Relaxed structures from a DFT study of AsH3 adsorbed on bare amorphous InGaZnO4

They can include metastable forms and reference structures, such as a clean host or a free molecule. Learned potentials proposed many of the starting structures, and made any amorphous part.

A slab (AsGa12H9In12O51Zn12), relaxed in r2SCAN+rVV10 with the first 49 atoms held:
97
Lattice="10.829 0 0 0.3179 10.7511 0 0 0 28" pbc="T T F"
H 6.159 1.301 5.038
H 9.985 6.903 5
O 6.706 1.677 5.732
H 1.831 8.44 5.737
O 10.09 6.826 5.95
H 6.772 5.285 6.134
O 8.868 9.608 6.05
O 2.513 8.651 6.381
H 3.297 10.146 6.561
Zn 3.717 7.121 6.902
Zn 6.086 3.032 7.03
O 6.423 4.947 6.963
O 2.601 5.678 7.016
In 7.698 0.346 7.124
Zn 0.766 6.134 7.088
Ga 9.493 8.29 7.071
O 3.888 10.652 7.162
O 5.386 7.717 7.442
O 4.489 2.702 8.114
O 0.259 7.92 8.051
O 1.716 3.176 8.243
Zn 1.709 9.127 8.236
Ga 4.83 9.322 8.173
O 7.258 2.042 8.269
In 2.622 1.39 8.402
H 9.552 5.044 8.396
O 10.501 5.272 8.447
O 8.415 7.617 8.45
O 6.345 10.305 8.376
In 3.377 4.463 8.578
In 6.727 6.307 8.645
O 9.246 10.389 8.787
O 0.994 0.127 8.881
O 3.435 8.629 9.243
In 5.629 1.426 9.6
O 8.09 4.944 9.619
O 4.987 5.459 9.582
Ga 10.218 0.599 9.681
O 9.913 2.411 9.734
Zn 8.079 2.971 9.749
In 10.23 7.105 9.838
In 7.68 9.351 9.783
In 0.573 3.853 9.89
O 3.678 0.929 10.12
O 2.184 5.177 10.183
Zn 4.381 7.154 10.381
O 6.287 7.765 10.385
O 6.467 2.804 10.964
Zn 2.419 8.977 10.968
O 6.559 0.068 10.998
O 0.609 8.416 10.99
O 10.432 5.526 11.19
O 8.83 8.296 11.183
Zn 5.689 4.551 11.288
O 1.503 2.465 11.434
Ga 8.698 4.995 11.42
O 9.988 0.289 11.522
Ga 2.934 1.268 11.798
O 3.238 7.313 11.919
Ga 7.118 7.5 12.11
Ga 10.207 9.26 12.081
In 2.37 5.391 12.226
O 7.148 5.651 12.156
O 9.033 3.421 12.311
O 2.881 10.259 12.29
In 10.65 2.01 12.642
O 4.258 4.564 12.603
In 6.431 1.183 12.67
O 4.369 1.68 12.894
O 5.803 8.371 13.255
Zn 3.909 8.483 13.348
O 8.36 7.785 13.543
Ga 4.707 3.282 13.849
O 1.225 4.732 13.829
O 6.548 2.902 13.938
O 10.69 9.587 13.856
O 1.367 1.49 14.039
Ga 8.29 3.389 14.038
Zn 1.883 10.398 13.996
O 7.522 10.635 14.177
O 9.382 1.937 14.377
Ga 7.082 8.9 14.491
Zn 9.061 0.103 14.742
O 2.529 8.725 14.665
Zn 0.828 8.04 14.765
O 8.862 4.952 14.863
Ga 8.62 6.815 15.095
In 1.963 3.083 15.215
Ga 10.759 5.037 15.182
O 3.913 3.322 15.438
O 10.469 6.85 15.499
O 7.527 7.962 16.009
O 0.506 3.846 16.371
As 9.379 10.195 17.145
H 9.912 8.878 17.614
H 8.057 10.171 17.838
H 9.804 0.341 18.098

A slab (AsGa12H9In12O51Zn12), relaxed in r2SCAN+rVV10 with the first 49 atoms held:
97
Lattice="10.829 0 0 0.3179 10.7511 0 0 0 28" pbc="T T F"
H 6.159 1.301 5.038
H 9.985 6.903 5
O 6.706 1.677 5.732
H 1.831 8.44 5.737
O 10.09 6.826 5.95
H 6.772 5.285 6.134
O 8.868 9.608 6.05
O 2.513 8.651 6.381
H 3.297 10.146 6.561
Zn 3.717 7.121 6.902
Zn 6.086 3.032 7.03
O 6.423 4.947 6.963
O 2.601 5.678 7.016
In 7.698 0.346 7.124
Zn 0.766 6.134 7.088
Ga 9.493 8.29 7.071
O 3.888 10.652 7.162
O 5.386 7.717 7.442
O 4.489 2.702 8.114
O 0.259 7.92 8.051
O 1.716 3.176 8.243
Zn 1.709 9.127 8.236
Ga 4.83 9.322 8.173
O 7.258 2.042 8.269
In 2.622 1.39 8.402
H 9.552 5.044 8.396
O 10.501 5.272 8.447
O 8.415 7.617 8.45
O 6.345 10.305 8.376
In 3.377 4.463 8.578
In 6.727 6.307 8.645
O 9.246 10.389 8.787
O 0.994 0.127 8.881
O 3.435 8.629 9.243
In 5.629 1.426 9.6
O 8.09 4.944 9.619
O 4.987 5.459 9.582
Ga 10.218 0.599 9.681
O 9.913 2.411 9.734
Zn 8.079 2.971 9.749
In 10.23 7.105 9.838
In 7.68 9.351 9.783
In 0.573 3.853 9.89
O 3.678 0.929 10.12
O 2.184 5.177 10.183
Zn 4.381 7.154 10.381
O 6.287 7.765 10.385
O 6.467 2.804 10.964
Zn 2.419 8.977 10.968
O 6.559 0.068 10.998
O 0.609 8.416 10.99
O 10.432 5.526 11.19
O 8.83 8.296 11.183
Zn 5.69 4.551 11.288
O 1.503 2.465 11.434
Ga 8.698 4.995 11.42
O 9.988 0.289 11.522
Ga 2.934 1.268 11.798
O 3.238 7.313 11.919
Ga 7.118 7.5 12.11
Ga 10.207 9.26 12.081
In 2.37 5.391 12.226
O 7.148 5.651 12.156
O 9.033 3.421 12.311
O 2.882 10.259 12.29
In 10.65 2.01 12.642
O 4.259 4.564 12.603
In 6.431 1.183 12.67
O 4.369 1.68 12.894
O 5.803 8.37 13.255
Zn 3.909 8.483 13.348
O 8.36 7.785 13.543
Ga 4.707 3.282 13.849
O 1.225 4.731 13.829
O 6.548 2.902 13.938
O 10.691 9.586 13.855
O 1.367 1.49 14.038
Ga 8.29 3.389 14.038
Zn 1.883 10.398 13.996
O 7.522 10.634 14.178
O 9.382 1.936 14.377
Ga 7.082 8.899 14.492
Zn 9.061 0.103 14.742
O 2.529 8.725 14.665
Zn 0.828 8.039 14.764
O 8.862 4.951 14.863
Ga 8.62 6.814 15.094
In 1.963 3.083 15.215
Ga 10.759 5.037 15.182
O 3.913 3.322 15.438
O 10.47 6.85 15.498
O 7.527 7.961 16.009
O 0.505 3.846 16.37
As 9.392 10.184 17.143
H 9.935 8.865 17.596
H 8.077 10.149 17.849
H 9.824 0.323 18.096

A slab (AsGa12H9In12O51Zn12), relaxed in r2SCAN+rVV10 with the first 49 atoms held:
97
Lattice="10.829 0 0 0.3179 10.7511 0 0 0 28" pbc="T T F"
H 6.159 1.301 5.038
H 9.985 6.903 5
O 6.706 1.677 5.732
H 1.831 8.44 5.737
O 10.09 6.826 5.95
H 6.772 5.285 6.134
O 8.868 9.608 6.05
O 2.513 8.651 6.381
H 3.297 10.146 6.561
Zn 3.717 7.121 6.902
Zn 6.086 3.032 7.03
O 6.423 4.947 6.963
O 2.601 5.678 7.016
In 7.698 0.346 7.124
Zn 0.766 6.134 7.088
Ga 9.493 8.29 7.071
O 3.888 10.652 7.162
O 5.386 7.717 7.442
O 4.489 2.702 8.114
O 0.259 7.92 8.051
O 1.716 3.176 8.243
Zn 1.709 9.127 8.236
Ga 4.83 9.322 8.173
O 7.258 2.042 8.269
In 2.622 1.39 8.402
H 9.552 5.044 8.396
O 10.501 5.272 8.447
O 8.415 7.617 8.45
O 6.345 10.305 8.376
In 3.377 4.463 8.578
In 6.727 6.307 8.645
O 9.246 10.389 8.787
O 0.994 0.127 8.881
O 3.435 8.629 9.243
In 5.629 1.426 9.6
O 8.09 4.944 9.619
O 4.987 5.459 9.582
Ga 10.218 0.599 9.681
O 9.913 2.411 9.734
Zn 8.079 2.971 9.749
In 10.23 7.105 9.838
In 7.68 9.351 9.783
In 0.573 3.853 9.89
O 3.678 0.929 10.12
O 2.184 5.177 10.183
Zn 4.381 7.154 10.381
O 6.287 7.765 10.385
O 6.467 2.804 10.964
Zn 2.419 8.977 10.968
O 6.566 0.07 10.998
O 0.615 8.413 10.984
O 10.434 5.524 11.191
O 8.839 8.284 11.174
Zn 5.698 4.56 11.298
O 1.506 2.469 11.416
Ga 8.694 5.01 11.421
O 9.987 0.288 11.535
Ga 2.923 1.267 11.793
O 3.22 7.312 11.913
Ga 7.108 7.533 12.137
Ga 10.209 9.242 12.067
In 2.365 5.392 12.223
O 7.154 5.675 12.164
O 9.018 3.42 12.295
O 2.859 10.263 12.291
In 10.657 2.053 12.624
O 4.255 4.567 12.609
In 6.394 1.18 12.666
O 4.348 1.678 12.898
O 5.753 8.371 13.217
Zn 3.876 8.489 13.342
O 8.304 7.899 13.572
O 1.211 4.726 13.813
O 6.531 2.9 13.932
Ga 4.689 3.282 13.853
O 10.691 9.59 13.856
O 1.362 1.514 14.021
Ga 8.272 3.394 14.025
Zn 1.861 10.422 13.995
O 7.454 10.629 14.199
Zn 8.993 0.098 14.384
O 9.373 1.937 14.366
Ga 6.886 8.902 14.602
O 2.515 8.757 14.684
O 8.848 4.97 14.802
Zn 0.829 8.051 14.82
Ga 8.571 6.839 15.067
In 1.933 3.102 15.226
Ga 10.727 5.06 15.153
O 3.894 3.269 15.443
O 10.431 6.867 15.459
H 3.815 0.479 15.853
O 7.381 7.824 16.008
As 5.013 10.065 16.231
O 0.476 3.883 16.355
H 4.076 9.382 17.181
H 5.5 0.064 17.256

A slab (AsGa12H9In12O51Zn12), relaxed in r2SCAN+rVV10 with the first 49 atoms held:
97
Lattice="10.829 0 0 0.3179 10.7511 0 0 0 28" pbc="T T F"
H 6.159 1.301 5.038
H 9.985 6.903 5
O 6.706 1.677 5.732
H 1.831 8.44 5.737
O 10.09 6.826 5.95
H 6.772 5.285 6.134
O 8.868 9.608 6.05
O 2.513 8.651 6.381
H 3.297 10.146 6.561
Zn 3.717 7.121 6.902
Zn 6.086 3.032 7.03
O 6.423 4.947 6.963
O 2.601 5.678 7.016
In 7.698 0.346 7.124
Zn 0.766 6.134 7.088
Ga 9.493 8.29 7.071
O 3.888 10.652 7.162
O 5.386 7.717 7.442
O 4.489 2.702 8.114
O 0.259 7.92 8.051
O 1.716 3.176 8.243
Zn 1.709 9.127 8.236
Ga 4.83 9.322 8.173
O 7.258 2.042 8.269
In 2.622 1.39 8.402
H 9.552 5.044 8.396
O 10.501 5.272 8.447
O 8.415 7.617 8.45
O 6.345 10.305 8.376
In 3.377 4.463 8.578
In 6.727 6.307 8.645
O 9.246 10.389 8.787
O 0.994 0.127 8.881
O 3.435 8.629 9.243
In 5.629 1.426 9.6
O 8.09 4.944 9.619
O 4.987 5.459 9.582
Ga 10.218 0.599 9.681
O 9.913 2.411 9.734
Zn 8.079 2.971 9.749
In 10.23 7.105 9.838
In 7.68 9.351 9.783
In 0.573 3.853 9.89
O 3.678 0.929 10.12
O 2.184 5.177 10.183
Zn 4.381 7.154 10.381
O 6.287 7.765 10.385
O 6.467 2.804 10.964
Zn 2.419 8.977 10.968
O 6.56 0.066 11.004
O 0.611 8.416 10.979
O 10.433 5.528 11.191
O 8.831 8.293 11.181
Zn 5.691 4.551 11.288
O 1.505 2.469 11.429
Ga 8.696 5.005 11.419
O 9.988 0.29 11.526
Ga 2.926 1.266 11.794
O 3.233 7.312 11.918
Ga 7.112 7.51 12.119
Ga 10.211 9.253 12.069
In 2.363 5.392 12.226
O 7.146 5.658 12.158
O 9.026 3.424 12.297
O 2.865 10.263 12.29
In 10.651 2.031 12.632
O 4.254 4.565 12.597
In 6.406 1.17 12.679
O 4.354 1.679 12.897
O 5.785 8.382 13.251
Zn 3.892 8.469 13.361
O 8.347 7.804 13.552
Ga 4.698 3.286 13.845
O 1.214 4.72 13.821
O 10.676 9.579 13.85
O 6.536 2.894 13.928
O 1.349 1.492 14.042
Ga 8.273 3.392 14.02
Zn 1.88 10.403 14.002
O 7.486 10.622 14.216
O 9.368 1.941 14.361
Ga 7.045 8.877 14.524
Zn 9.042 0.098 14.583
O 2.511 8.73 14.671
O 8.85 4.946 14.842
Zn 0.808 8.058 14.823
Ga 8.595 6.804 15.099
In 1.959 3.087 15.214
Ga 10.742 5.028 15.173
O 3.908 3.329 15.434
O 10.448 6.836 15.493
O 7.443 7.883 16.004
H 10.802 0.61 16.395
O 0.478 3.822 16.353
H 9.072 10.512 16.54
H 10.816 9.247 16.933
As 10.321 10.595 17.442
